Relaxed point defects in Ca2TiSnO6 (P21/c)

Each is one defect in a periodic cell, named by the atoms that it adds and removes. Nearby atoms may have rearranged, and its site needn't be the most stable one. Unless it was free, the lattice is the bulk crystal's, which may come from another functional.

One O vacancy (Ca16O47Sn8Ti8, charge +3, atomic moments summing to 0.9 μB), loosely relaxed in r2SCAN:
79
Lattice="0 10.8603 0 7.7775 5.4301 -5.5373 -7.7937 5.4301 -5.5872" pbc="T T T"
O -0.325 17.369 -9.979
O -0.285 12.124 -9.903
O 0.263 9.307 -9.521
Ca -1.932 13.397 -8.588
Ca -1.954 19.057 -8.641
O 1.879 11.25 -8.452
O 1.837 16.744 -8.489
Ti -0.004 10.839 -8.335
Sn 3.898 10.848 -8.316
Sn -3.915 16.288 -8.341
Sn 3.878 16.276 -8.327
Ti -0.028 16.613 -8.303
O -1.895 10.464 -8.227
O -1.766 15.721 -8.198
Ca 1.898 8.286 -8.05
Ca 1.932 13.505 -8.042
O -3.575 12.528 -7.257
O 4.218 12.553 -7.258
O -3.454 7.073 -7.247
O -0.383 7.095 -7.182
O 4.296 7.09 -7.229
O -0.313 12.407 -7.13
O 0.263 15.086 -7.025
O 0.292 9.722 -6.711
O -4.263 9.795 -6.681
O 3.505 9.807 -6.619
O 3.44 15.243 -6.631
O -4.252 15.282 -6.632
Ca -1.907 10.877 -5.839
Ca 5.927 10.924 -5.836
Ca 5.901 16.304 -5.783
Ca -1.933 16.376 -5.778
O -5.955 7.708 -5.71
O 1.868 7.683 -5.702
O 1.865 13.143 -5.689
O -5.911 13.177 -5.702
Sn -3.919 8.147 -5.56
Sn -3.887 13.591 -5.574
Sn 3.911 8.146 -5.536
Ti 0.006 8.205 -5.5
Ti -0.037 13.442 -5.51
Sn 3.889 13.571 -5.547
O -1.864 14.056 -5.456
O -1.894 8.602 -5.374
Ca -5.847 10.902 -5.428
O 5.897 14.016 -5.42
Ca -5.909 5.376 -5.297
Ca 1.852 5.394 -5.264
O 5.956 8.661 -5.301
Ca 1.887 10.808 -5.293
O -3.538 6.491 -4.461
O 4.297 6.477 -4.461
O -3.508 11.907 -4.484
O -0.306 6.576 -4.388
O 4.308 11.887 -4.444
O -0.344 11.984 -4.387
O 0.307 14.736 -3.999
O -4.429 9.231 -3.912
O 0.345 9.286 -3.94
O -4.232 14.603 -3.859
O 3.496 9.186 -3.833
O 3.545 14.597 -3.843
Ca -1.936 13.526 -3.098
Ca -1.87 8.038 -3.033
O 1.881 5.856 -2.905
O 1.856 11.34 -2.905
Ti -0.008 5.417 -2.806
Sn 3.883 5.432 -2.777
Ti -0.004 10.775 -2.794
O -1.889 10.35 -2.651
O -1.876 4.979 -2.647
Ca 1.888 2.8 -2.541
Ca 1.888 8.159 -2.499
O -0.408 12.413 -1.651
O -0.281 7.003 -1.599
O 0.308 9.734 -1.174
O 0.313 4.272 -1.119
Ti -0.066 2.58 -0.223
Ti 0.003 8.17 -0.041

One Ca vacancy (Ca15O48Sn8Ti8, charge -2), loosely relaxed in r2SCAN:
79
Lattice="0 10.8603 0 7.7775 5.4301 -5.5373 -7.7937 5.4301 -5.5872" pbc="T T T"
O -0.339 12.002 -9.943
O -0.423 17.484 -9.891
O 0.298 9.3 -9.515
O 0.245 14.675 -9.482
Ca -1.856 13.516 -8.627
Ca -1.876 18.967 -8.603
O 1.88 11.36 -8.498
Ti 0.031 16.303 -8.454
Ti -0.024 10.877 -8.379
Sn -3.898 16.285 -8.354
O 1.858 16.756 -8.392
Sn -3.932 10.866 -8.335
O -1.897 10.408 -8.213
O -1.899 15.804 -8.206
Ca 1.821 8.213 -8.061
Ca 1.834 13.655 -8.07
O -3.492 7.094 -7.254
O -3.489 12.541 -7.269
O -0.334 7.002 -7.158
O 4.303 7.081 -7.238
O -0.335 12.423 -7.165
O 4.352 12.485 -7.212
O 0.311 9.712 -6.751
O -4.257 9.799 -6.677
O 3.443 9.807 -6.653
O 0.297 15.121 -6.743
O -4.317 15.225 -6.666
O 3.468 15.25 -6.65
Ca -1.847 16.354 -5.875
Ca -1.84 10.914 -5.849
Ca 5.927 10.935 -5.828
Ca 5.929 16.359 -5.825
O -5.917 7.645 -5.718
O 1.877 7.665 -5.71
O 1.888 13.089 -5.735
O -5.937 13.193 -5.706
Ti -0.023 8.131 -5.575
Sn 3.885 8.141 -5.556
Ti -7.75 8.229 -5.587
Sn -3.927 8.179 -5.561
Ti -7.75 13.526 -5.579
Sn -3.919 13.538 -5.561
Ti -0.013 13.602 -5.578
Sn 3.895 13.583 -5.557
O -1.884 8.623 -5.43
O 5.889 8.637 -5.397
O -1.895 14.062 -5.421
O 5.889 14.073 -5.386
Ca -5.953 5.339 -5.325
Ca 1.826 5.373 -5.33
Ca 1.822 10.802 -5.281
O -3.487 6.458 -4.516
O 4.297 11.903 -4.464
O 4.311 6.48 -4.449
O -0.339 6.584 -4.388
O -3.34 11.964 -4.427
O -0.305 12.01 -4.387
O 0.319 9.293 -3.965
O 0.335 14.726 -3.984
O 3.451 9.189 -3.865
O -4.338 14.614 -3.882
O 3.455 14.625 -3.864
O -4.154 9.064 -3.76
Ca -1.879 8.102 -3.068
Ca -1.836 13.49 -3.056
O 1.868 5.921 -2.981
Sn -3.925 10.855 -2.851
O 1.892 11.344 -2.918
Sn -3.894 5.429 -2.811
Ti 0.013 5.422 -2.763
Ti -0.013 10.863 -2.764
O -1.892 4.942 -2.659
O -1.885 10.399 -2.642
Ca 1.859 2.785 -2.488
Ca 1.834 8.206 -2.5
O -0.331 6.982 -1.597
O -0.313 12.404 -1.595
O 0.26 4.212 -1.257
O 0.304 9.704 -1.199

One Ti vacancy (Ca16O48Sn8Ti7, charge -4), loosely relaxed in r2SCAN:
79
Lattice="0 10.8603 0 7.7775 5.4301 -5.5373 -7.7937 5.4301 -5.5872" pbc="T T T"
O -0.348 17.437 -9.954
O -0.387 11.774 -9.872
O 0.336 20.062 -9.497
O 0.355 14.794 -9.319
Ca -1.627 13.52 -8.854
Ca -1.815 18.925 -8.636
O 1.892 11.33 -8.528
O 1.893 16.834 -8.47
Ti -0.035 10.852 -8.384
Ti 0.004 16.256 -8.34
O -1.906 15.767 -8.201
O -1.915 10.311 -8.129
Ca 1.865 13.604 -8.082
Ca 1.858 8.236 -8.039
O -3.424 12.584 -7.336
O -0.303 12.437 -7.181
O 4.259 12.555 -7.239
O -3.322 17.902 -7.247
O 4.308 17.94 -7.243
O -0.344 7.028 -7.146
O 0.327 9.693 -6.713
O 3.34 9.787 -6.698
O 0.299 15.181 -6.66
O -4.28 9.889 -6.626
O 3.417 15.223 -6.646
O -4.375 15.267 -6.646
Ca -1.858 10.928 -5.868
Ca -1.823 16.354 -5.859
Ca 5.981 16.534 -5.887
Ca 6.044 10.79 -5.787
O -5.906 13.015 -5.759
O -5.751 7.635 -5.745
O 1.883 7.62 -5.728
O 1.881 13.093 -5.719
Sn -3.859 8.139 -5.598
Ti -0.007 8.146 -5.565
Sn -3.91 13.567 -5.613
Ti -0.007 13.577 -5.564
Sn 3.845 8.154 -5.532
Sn 3.895 13.586 -5.514
O -1.897 8.673 -5.402
O 5.735 8.661 -5.385
O -1.896 14.058 -5.41
O 5.89 14.135 -5.37
Ca 1.842 5.365 -5.261
Ca -6.065 5.508 -5.345
Ca 1.808 10.798 -5.269
Ca -5.998 10.614 -5.241
O 4.266 6.405 -4.503
O -3.432 11.927 -4.484
O 4.358 11.885 -4.481
O -0.314 11.972 -4.469
O -3.355 6.506 -4.432
O -0.341 6.6 -4.419
O 0.329 9.263 -3.985
O -4.322 9.211 -3.885
O 3.307 9.25 -3.882
O -4.27 14.593 -3.887
O 0.289 14.714 -3.949
O 3.408 14.569 -3.793
Ca -1.873 8.056 -3.09
O 1.9 5.981 -3
Ca -1.882 13.549 -3.047
O 1.891 11.384 -2.926
Sn -3.896 5.431 -2.797
Sn 3.89 5.432 -2.771
Sn -3.897 10.861 -2.796
Ti -0.019 10.897 -2.791
Sn 3.89 10.861 -2.77
Ti 0.019 5.442 -2.744
O -1.909 10.319 -2.66
O -1.907 4.962 -2.604
Ca 1.799 8.227 -2.494
Ca 1.613 2.771 -2.277
O -0.37 12.357 -1.809
O -0.351 7.089 -1.633
O 0.371 4.517 -1.26
O 0.331 9.714 -1.176
Ti 0.002 8.146 -0.001

One Ti vacancy (Ca16O48Sn8Ti7, charge -3, atomic moments summing to 0.8 μB), loosely relaxed in r2SCAN:
79
Lattice="0 10.8603 0 7.7775 5.4301 -5.5373 -7.7937 5.4301 -5.5872" pbc="T T T"
O -0.383 11.799 -9.872
O -0.337 17.445 -9.948
O 0.333 20.078 -9.51
O 0.356 14.794 -9.327
Ca -1.629 13.515 -8.79
Ca -1.825 18.925 -8.634
O 1.892 11.33 -8.531
O 1.896 16.841 -8.463
Ti -0.036 10.858 -8.384
Ti 0.018 16.263 -8.336
O -1.909 15.784 -8.208
Ca 1.848 8.247 -8.053
O -1.915 10.317 -8.139
Ca 1.86 13.608 -8.051
O -3.427 12.579 -7.336
O -3.362 7.051 -7.229
O 4.344 7.077 -7.235
O -0.296 12.43 -7.173
O 4.252 12.556 -7.24
O -0.364 7.023 -7.141
O 0.327 9.687 -6.723
O 3.354 9.776 -6.693
O 0.299 15.177 -6.668
O -4.372 15.263 -6.655
O -4.286 9.881 -6.62
O 3.418 15.224 -6.649
Ca -1.855 10.941 -5.87
Ca 5.987 16.488 -5.876
O -5.729 7.595 -5.789
Ca 6.043 10.851 -5.795
O -5.905 13.034 -5.756
Ca -1.822 16.35 -5.849
O 1.871 7.601 -5.744
O 1.878 13.099 -5.701
Ti -0.006 8.146 -5.564
Sn 3.816 8.126 -5.551
Sn -3.827 8.167 -5.579
Sn -3.906 13.566 -5.615
Ti -0.008 13.578 -5.563
Sn 3.891 13.586 -5.514
O -1.884 8.692 -5.385
O -1.894 14.053 -5.425
O 5.888 14.12 -5.372
Ca -6.059 5.442 -5.335
Ca 1.839 5.353 -5.258
O 5.725 8.69 -5.348
Ca -6.003 10.667 -5.255
Ca 1.807 10.802 -5.281
O 4.271 6.41 -4.508
O -3.437 11.926 -4.481
O 4.356 11.89 -4.473
O -0.314 11.976 -4.461
O -3.369 6.517 -4.436
O -0.342 6.605 -4.409
O 0.348 9.269 -3.989
O 0.281 14.72 -3.956
O -4.364 9.213 -3.896
O 3.345 9.241 -3.9
O -4.268 14.599 -3.892
O 3.411 14.572 -3.793
Ca -1.862 8.045 -3.075
Ca -1.88 13.545 -3.074
O 1.9 5.974 -2.99
O 1.892 11.368 -2.921
Sn -3.896 5.432 -2.795
Sn 3.889 5.431 -2.771
Sn -3.897 10.861 -2.796
Ti -0.035 10.891 -2.792
Sn 3.889 10.861 -2.771
Ti 0.02 5.437 -2.743
O -1.913 10.31 -2.668
O -1.907 4.964 -2.601
Ca 1.809 8.226 -2.495
Ca 1.617 2.774 -2.34
O -0.371 12.359 -1.803
O -0.347 7.074 -1.621
O 0.371 4.491 -1.259
O 0.322 9.707 -1.181
Ti -0.001 8.147 -0.001

One Sn vacancy (Ca16O48Sn7Ti8, charge -4), loosely relaxed in r2SCAN:
79
Lattice="0 10.8603 0 7.7775 5.4301 -5.5373 -7.7937 5.4301 -5.5872" pbc="T T T"
O -0.377 12.018 -9.916
O -0.365 17.476 -9.896
O 0.271 14.753 -9.511
O 0.325 20.166 -9.542
Ca -1.811 13.509 -8.64
O 1.854 11.309 -8.454
O 1.876 16.803 -8.46
Ca -1.903 18.988 -8.485
Sn 3.889 10.798 -8.303
Ti -0.014 10.862 -8.342
Ti -0.012 16.291 -8.342
Sn 3.895 16.331 -8.275
O -1.881 10.41 -8.233
Ca 1.875 13.594 -8.2
O -1.903 15.777 -8.228
Ca 1.783 8.209 -8.048
O -3.518 17.868 -7.371
O 4.238 12.548 -7.259
O -3.469 12.613 -7.304
O 4.4 7.119 -7.231
O -0.299 17.823 -7.178
O -0.351 12.413 -7.148
O 0.351 9.699 -6.773
O 0.338 15.102 -6.793
O 3.369 9.778 -6.651
O -4.223 9.932 -6.727
O -4.368 15.215 -6.68
O 3.562 15.347 -6.509
Ca -2.032 10.743 -5.861
Ca -2.075 16.621 -5.915
Ca 6.006 10.96 -5.796
O 1.867 13.139 -5.767
Ca 5.96 16.289 -5.795
O 1.929 7.574 -5.744
O -5.905 12.992 -5.724
O -6.048 7.749 -5.582
Sn 3.882 8.144 -5.551
O -1.756 8.538 -5.573
Ti -7.764 13.555 -5.57
Sn -3.902 13.576 -5.572
Ti -0.039 13.595 -5.571
Ti -0.018 8.15 -5.52
Sn 3.884 13.575 -5.549
O 5.837 8.714 -5.359
O -1.898 14.157 -5.428
Ca 1.763 5.327 -5.304
Ca -5.768 5.546 -5.288
Ca 1.803 10.861 -5.303
O 5.901 14.009 -5.334
Ca -5.733 10.529 -5.231
O 4.205 11.802 -4.593
O 4.398 6.514 -4.45
O -3.435 11.931 -4.472
O -3.584 6.359 -4.426
O -0.366 6.548 -4.387
O -0.369 11.996 -4.406
O 0.377 9.317 -3.988
O 0.316 14.718 -3.964
O 3.368 9.168 -3.868
O -4.288 9.281 -3.781
O -4.335 14.533 -3.84
O 3.528 14.601 -3.841
Ca -2.32 8.086 -3.428
Ca -1.801 13.506 -3.1
O 1.867 5.967 -3.021
O 1.85 11.373 -2.918
Ti -0.007 5.433 -2.78
Sn 3.879 5.493 -2.804
Sn 3.87 10.819 -2.826
Ti -0.006 10.861 -2.778
O -1.862 10.343 -2.646
O -1.878 4.892 -2.54
Ca 1.788 8.216 -2.462
Ca 2.304 2.771 -2.14
O -0.389 1.537 -1.577
O -0.324 6.998 -1.6
O 0.357 4.307 -1.177
O 0.358 9.722 -1.157
Ti 0.009 2.713 -0.038

One Sn vacancy (Ca16O48Sn7Ti8, charge -3, atomic moments summing to 0.9 μB), loosely relaxed in r2SCAN:
79
Lattice="0 10.8603 0 7.7775 5.4301 -5.5373 -7.7937 5.4301 -5.5872" pbc="T T T"
O -0.378 12.017 -9.914
O -0.355 17.472 -9.897
O 0.265 14.752 -9.511
O 0.319 20.165 -9.539
Ca -1.819 13.514 -8.634
O 1.857 11.318 -8.469
O 1.884 16.785 -8.465
Ca -1.882 18.984 -8.497
Sn 3.871 10.808 -8.284
Ti -0.014 10.864 -8.341
Ti -0.013 16.291 -8.341
Sn 3.902 16.33 -8.28
O -1.885 10.401 -8.218
Ca 1.854 13.597 -8.186
O -1.912 15.794 -8.224
Ca 1.792 8.205 -8.052
O -3.526 17.895 -7.374
O 4.241 12.548 -7.26
O -3.473 12.582 -7.293
O 4.388 7.126 -7.243
O -0.292 17.825 -7.18
O -0.346 12.412 -7.149
O 0.351 9.7 -6.775
O 0.328 15.107 -6.792
O -4.242 9.912 -6.721
O -4.362 15.225 -6.675
O 3.362 9.781 -6.645
O 3.565 15.34 -6.523
Ca -2.038 16.612 -5.927
Ca -1.992 10.763 -5.845
Ca 6.002 10.961 -5.789
O 1.868 13.145 -5.763
Ca 5.963 16.285 -5.799
O 1.929 7.577 -5.739
O -5.903 12.997 -5.721
O -6.048 7.744 -5.604
Sn 3.884 8.144 -5.55
O -1.756 8.542 -5.552
Ti -7.764 13.555 -5.571
Sn -3.902 13.575 -5.575
Ti -0.039 13.597 -5.568
Sn 3.884 13.574 -5.55
Ti -0.012 8.159 -5.523
O 5.839 8.71 -5.363
O -1.902 14.153 -5.43
Ca 1.765 5.328 -5.311
Ca -5.814 5.525 -5.303
Ca 1.801 10.865 -5.301
O 5.9 14.003 -5.337
Ca -5.765 10.537 -5.224
O 4.201 11.809 -4.577
O 4.404 6.508 -4.455
O -3.444 11.924 -4.476
O -3.563 6.375 -4.431
O -0.352 6.551 -4.382
O -0.365 12 -4.404
O 0.375 9.319 -3.985
O 0.317 14.714 -3.96
O 3.379 9.16 -3.856
O -4.33 14.565 -3.855
O -4.28 9.253 -3.78
O 3.527 14.6 -3.841
Ca -2.24 8.087 -3.374
Ca -1.801 13.515 -3.094
O 1.882 5.943 -2.999
O 1.854 11.374 -2.914
Ti -0.007 5.436 -2.779
Sn 3.895 5.48 -2.817
Sn 3.864 10.817 -2.821
Ti -0.006 10.861 -2.778
O -1.892 4.916 -2.565
O -1.864 10.345 -2.65
Ca 1.788 8.204 -2.467
Ca 2.222 2.776 -2.195
O -0.326 7.001 -1.605
O -0.385 12.397 -1.58
O 0.342 4.305 -1.184
O 0.354 9.719 -1.16
Ti 0.004 2.704 -0.036

One interstitial O atom (Ca16O49Sn8Ti8, charge -2), loosely relaxed in r2SCAN:
81
Lattice="0 10.8603 0 7.7775 5.4301 -5.5373 -7.7937 5.4301 -5.5872" pbc="T T T"
O -0.307 12.015 -9.95
O -0.361 17.439 -9.922
O 0.315 14.7 -9.571
O 0.323 20.183 -9.606
Ca -1.812 13.492 -8.645
Ca -1.745 18.992 -8.553
O 1.886 11.403 -8.467
O 1.896 16.71 -8.549
Ti -0.038 16.317 -8.359
Ti 0.009 10.827 -8.337
O -1.898 10.424 -8.207
O -1.914 15.776 -8.229
Ca 1.807 8.121 -8.12
Ca 1.812 13.696 -8.037
O -3.49 12.576 -7.277
O -3.41 17.937 -7.29
O 4.22 12.525 -7.194
O -0.276 17.778 -7.198
O 4.261 17.916 -7.23
O 0.376 9.54 -7.06
O -0.331 12.393 -7.086
O 0.298 15.136 -6.785
O 3.574 9.771 -6.688
O -4.376 15.259 -6.671
O -4.207 9.939 -6.559
O 3.443 15.263 -6.631
O -5.875 7.666 -5.864
Ca 6.004 16.357 -5.866
Ca -1.821 16.46 -5.888
Ca 5.929 10.902 -5.814
Ca -1.917 10.957 -5.841
O 1.864 7.761 -5.667
O -5.896 13.064 -5.686
Sn -3.909 8.156 -5.631
O 1.859 13.191 -5.647
Sn -3.896 13.608 -5.556
Sn 3.887 8.114 -5.544
O -1.881 8.586 -5.473
Ca 2.057 10.945 -5.51
Ti -0.072 13.623 -5.534
Sn 3.878 13.63 -5.502
Ti 0.03 8.401 -5.367
O 5.889 8.6 -5.423
Ca -6.043 10.773 -5.364
O -1.927 14.17 -5.427
Ca -6.003 5.404 -5.333
Ca 1.753 5.457 -5.346
O 5.867 14.077 -5.346
O 0.037 10.308 -4.944
O 4.313 6.429 -4.479
O -3.482 6.494 -4.511
O 4.227 11.868 -4.515
O -0.349 6.557 -4.401
O -3.411 11.987 -4.428
O -0.363 12.406 -4.136
O 0.343 4.034 -4.034
O -4.363 3.785 -3.884
O -4.286 9.137 -3.877
O 3.444 3.709 -3.754
O 3.556 9.152 -3.849
O 0.203 8.74 -3.443
Ca -1.934 7.993 -3.046
Ti -0.016 10.664 -3.045
O 1.858 11.203 -3.025
Ca -1.914 13.564 -2.959
O 1.892 5.957 -2.901
Sn 3.876 5.425 -2.763
Sn -3.905 5.451 -2.829
Ti -0.008 5.499 -2.842
Sn -3.892 10.832 -2.822
Sn 3.89 10.854 -2.787
O -1.905 5.015 -2.654
O -1.899 10.333 -2.695
Ca 1.597 13.489 -2.696
Ca 2.025 8.203 -2.39
O -0.339 1.53 -1.546
O -0.368 6.935 -1.505
O 0.298 4.232 -1.251
O 0.301 9.696 -1.139
Ti -0.008 2.68 -0.069
Ti -0.004 8.186 -0.052

One interstitial O atom (Ca16O49Sn8Ti8, charge -1, atomic moments summing to 0.9 μB), loosely relaxed in r2SCAN:
81
Lattice="0 10.8603 0 7.7775 5.4301 -5.5373 -7.7937 5.4301 -5.5872" pbc="T T T"
O -0.309 12.033 -9.947
O -0.351 17.45 -9.931
O 0.321 14.713 -9.581
O 0.32 20.191 -9.605
Ca -1.818 13.492 -8.633
Ca -1.764 19 -8.558
O 1.878 11.392 -8.47
O 1.89 16.724 -8.546
Ti -0.03 16.316 -8.362
Ti 0.006 10.833 -8.34
O -1.9 10.434 -8.215
O -1.904 15.787 -8.243
Ca 1.817 8.149 -8.123
Ca 1.828 13.688 -8.042
O -3.506 12.586 -7.287
O -3.427 17.947 -7.297
O 4.227 12.525 -7.199
O -0.284 17.797 -7.177
O 4.278 17.924 -7.238
O -0.332 12.38 -7.078
O 0.34 9.558 -7.018
O 0.3 15.128 -6.796
O 3.546 9.773 -6.692
O -4.352 15.257 -6.673
O -4.211 9.935 -6.567
O 3.447 15.26 -6.636
O -5.891 7.679 -5.854
Ca -1.854 16.424 -5.892
Ca -1.884 10.921 -5.819
Ca 5.928 10.92 -5.821
Ca 5.976 16.365 -5.832
O 1.866 7.732 -5.689
O -5.901 13.088 -5.691
O 1.861 13.179 -5.65
Sn 3.889 8.12 -5.556
Sn -3.92 8.157 -5.635
Sn -3.89 13.6 -5.557
Ti 0.007 8.252 -5.461
O -1.889 8.57 -5.488
Ti -0.062 13.613 -5.548
Sn 3.879 13.625 -5.51
O 5.894 8.607 -5.429
Ca -6.027 10.795 -5.369
Ca 2.057 10.921 -5.449
O -1.919 14.149 -5.431
O 5.873 14.074 -5.352
Ca -5.978 5.408 -5.329
Ca 1.774 5.422 -5.335
O 0.069 10.167 -4.776
O -3.503 6.491 -4.517
O 4.307 6.451 -4.472
O 4.221 11.869 -4.518
O -0.344 6.537 -4.444
O -3.413 11.967 -4.445
O -0.365 12.354 -4.174
O 0.332 4.013 -4.021
O -4.344 3.782 -3.885
O -4.264 9.138 -3.873
O 3.522 9.179 -3.876
O 3.448 3.73 -3.775
O 0.192 8.747 -3.512
Ca -1.97 8.007 -3.071
O 1.86 11.222 -2.984
Ca -1.903 13.574 -2.984
O 1.886 5.957 -2.906
Ti -0.03 10.768 -2.894
Sn 3.877 5.435 -2.761
Sn -3.909 5.451 -2.825
Ti -0.005 5.482 -2.835
Sn -3.894 10.843 -2.819
Sn 3.895 10.86 -2.786
Ca 1.642 2.661 -2.678
O -1.903 5.029 -2.66
O -1.897 10.338 -2.67
Ca 2.036 8.207 -2.396
O -0.352 6.982 -1.552
O -0.334 12.376 -1.577
O 0.292 4.25 -1.25
O 0.304 9.729 -1.15
Ti -0.005 2.7 -0.046
Ti -0.006 8.187 -0.046

One interstitial Ca atom (Ca17O48Sn8Ti8, charge +2), loosely relaxed in r2SCAN:
81
Lattice="0 10.8603 0 7.7775 5.4301 -5.5373 -7.7937 5.4301 -5.5872" pbc="T T T"
Ti 0.011 13.562 -11.063
Ti -0.013 18.929 -11.021
O -0.257 12.036 -10.023
O -0.31 17.443 -9.924
O 0.325 14.717 -9.544
O 0.324 20.161 -9.532
Ca -1.839 13.594 -8.725
O 1.896 11.348 -8.495
O 1.893 16.718 -8.535
Ca -1.843 19.008 -8.487
O -1.888 10.537 -8.356
Ti 0.076 10.838 -8.309
Sn 3.874 10.822 -8.295
Ti 0.01 16.264 -8.281
O -1.875 15.826 -8.199
Sn 3.845 16.307 -8.209
Ca 1.845 8.169 -8.051
Ca 1.894 13.64 -8.058
O -3.638 12.668 -7.393
O 4.223 7.178 -7.289
O -0.201 12.549 -7.323
O -3.595 17.989 -7.345
O 4.265 12.483 -7.189
O -0.239 17.817 -7.196
O 0.241 9.746 -6.789
O 0.339 15.16 -6.724
O 3.405 9.807 -6.624
O -4.092 9.909 -6.588
O 3.382 15.176 -6.618
O -4.305 15.311 -6.628
Ca -1.946 11.71 -6.398
Ca 5.923 10.916 -5.76
Ca -1.875 16.316 -5.812
O -5.879 7.717 -5.733
O 1.877 7.675 -5.684
O -5.912 13.074 -5.717
O 1.877 13.061 -5.657
Sn -3.896 8.092 -5.606
Sn 3.89 8.161 -5.556
O -1.859 8.285 -5.584
Sn -3.962 13.627 -5.56
Ca 5.97 16.284 -5.636
Ti 0.033 7.984 -5.502
Sn 3.894 13.543 -5.506
Ti 0.085 13.595 -5.506
O -1.907 13.974 -5.525
O 5.906 8.622 -5.429
O 5.907 14.005 -5.36
Ca -5.909 5.396 -5.265
Ca -5.886 10.787 -5.321
Ca 1.763 10.751 -5.278
Ca 1.859 5.365 -5.242
O -3.505 6.442 -4.461
O 4.22 6.443 -4.536
Ca -1.863 10.145 -4.544
O -3.416 11.9 -4.481
O 4.306 11.876 -4.453
O -0.41 11.954 -4.497
O -0.267 6.506 -4.386
O 0.169 9.242 -3.961
O 0.298 14.668 -3.954
O -4.019 9.176 -3.86
O 3.459 9.182 -3.856
O -4.33 14.611 -3.861
O 3.456 14.609 -3.84
Ca -1.862 13.501 -3.076
O 1.866 11.295 -2.952
O 1.872 5.869 -2.901
Ca -1.881 7.822 -2.944
Sn 3.861 5.433 -2.809
Sn 3.9 10.84 -2.777
Ti 0.026 5.367 -2.676
O -1.879 4.974 -2.629
Ti 0.096 10.864 -2.558
Ca 1.87 2.722 -2.515
Ca 1.837 8.168 -2.505
O -1.904 10.368 -2.414
O -0.293 6.953 -1.561
O -0.271 12.444 -1.64
O 0.375 4.272 -1.199
O 0.38 9.728 -1.148

One interstitial Ca atom (Ca17O48Sn8Ti8, charge +3, atomic moments summing to 0.9 μB), loosely relaxed in r2SCAN:
81
Lattice="0 10.8603 0 7.7775 5.4301 -5.5373 -7.7937 5.4301 -5.5872" pbc="T T T"
Ti 0.001 13.625 -11.095
Ti 0.005 18.966 -11.009
O -0.307 11.994 -10.046
O -0.303 17.459 -9.914
O 0.339 9.315 -9.542
O 0.301 14.711 -9.541
Ca -1.901 13.662 -8.735
Ti 0.059 10.992 -8.475
O 1.886 11.304 -8.466
O 1.903 16.722 -8.543
Ca -1.864 18.961 -8.524
O -1.855 10.474 -8.277
Sn 3.879 10.802 -8.284
Ti 0.018 16.284 -8.277
O -1.873 15.876 -8.189
Sn 3.853 16.311 -8.238
Ca 1.81 8.175 -8.077
Ca 1.919 13.655 -8.052
O -3.619 12.647 -7.369
O -0.193 12.6 -7.395
O -3.636 17.989 -7.341
O 4.295 7.118 -7.232
O 4.234 12.48 -7.197
O -0.231 17.843 -7.192
O -0.024 9.819 -6.742
O 0.362 15.184 -6.712
O 3.356 9.785 -6.63
O 3.437 15.202 -6.61
O -4.304 15.274 -6.649
O -4.039 9.901 -6.538
Ca -1.872 11.767 -6.38
Ca -1.9 16.316 -5.808
O -5.912 7.712 -5.718
O 1.871 7.686 -5.698
Ca 5.94 10.933 -5.745
O -5.902 13.081 -5.702
O 1.887 13.087 -5.657
Ca 5.9 16.305 -5.745
Sn -3.929 8.059 -5.584
Sn 3.884 8.156 -5.556
Ti 0.014 7.92 -5.462
O -1.886 8.157 -5.496
Sn -3.95 13.613 -5.547
Ti 0.101 13.649 -5.488
Sn 3.904 13.551 -5.507
O -1.89 13.985 -5.536
O 5.905 8.625 -5.446
O 5.914 14.011 -5.392
Ca -5.882 5.39 -5.318
Ca -5.88 10.795 -5.328
Ca 1.756 10.793 -5.278
Ca 1.896 5.359 -5.227
Ca -1.861 10.124 -4.634
O -3.596 6.375 -4.483
O 4.264 6.455 -4.474
O -3.393 11.904 -4.471
O 4.302 11.881 -4.456
O -0.381 11.96 -4.508
O -0.242 6.451 -4.37
O 0.174 9.226 -3.992
O -4.034 9.163 -3.854
O 0.315 14.665 -3.938
O 3.489 3.745 -3.82
O 3.513 9.165 -3.846
O -4.277 14.558 -3.821
Ca -1.856 13.501 -3.079
O 1.867 11.272 -2.971
O 1.885 5.852 -2.864
Ca -1.874 7.875 -2.864
Sn 3.864 5.418 -2.763
Sn 3.894 10.843 -2.781
Ti 0.026 5.391 -2.664
O -1.874 4.973 -2.61
Ti 0.077 10.867 -2.589
Ca 1.867 2.694 -2.524
Ca 1.862 8.181 -2.494
O -1.892 10.34 -2.503
O -0.274 6.941 -1.559
O -0.272 12.432 -1.645
O 0.368 4.259 -1.179
O 0.377 9.715 -1.178
